Relaxed crystal structures

TaMn2 (P63/mmc), relaxed in PBEsol:
{"group": "P6_3/mmc", "cell": {"a": 4.747, "c": 7.812}, "sites": [["Ta", "4f", "1/3", "2/3", 0.0633], ["Mn", "2a", 0, 0, 0], ["Mn", "6h", 0.8282, 0.6564, 0.25]]}
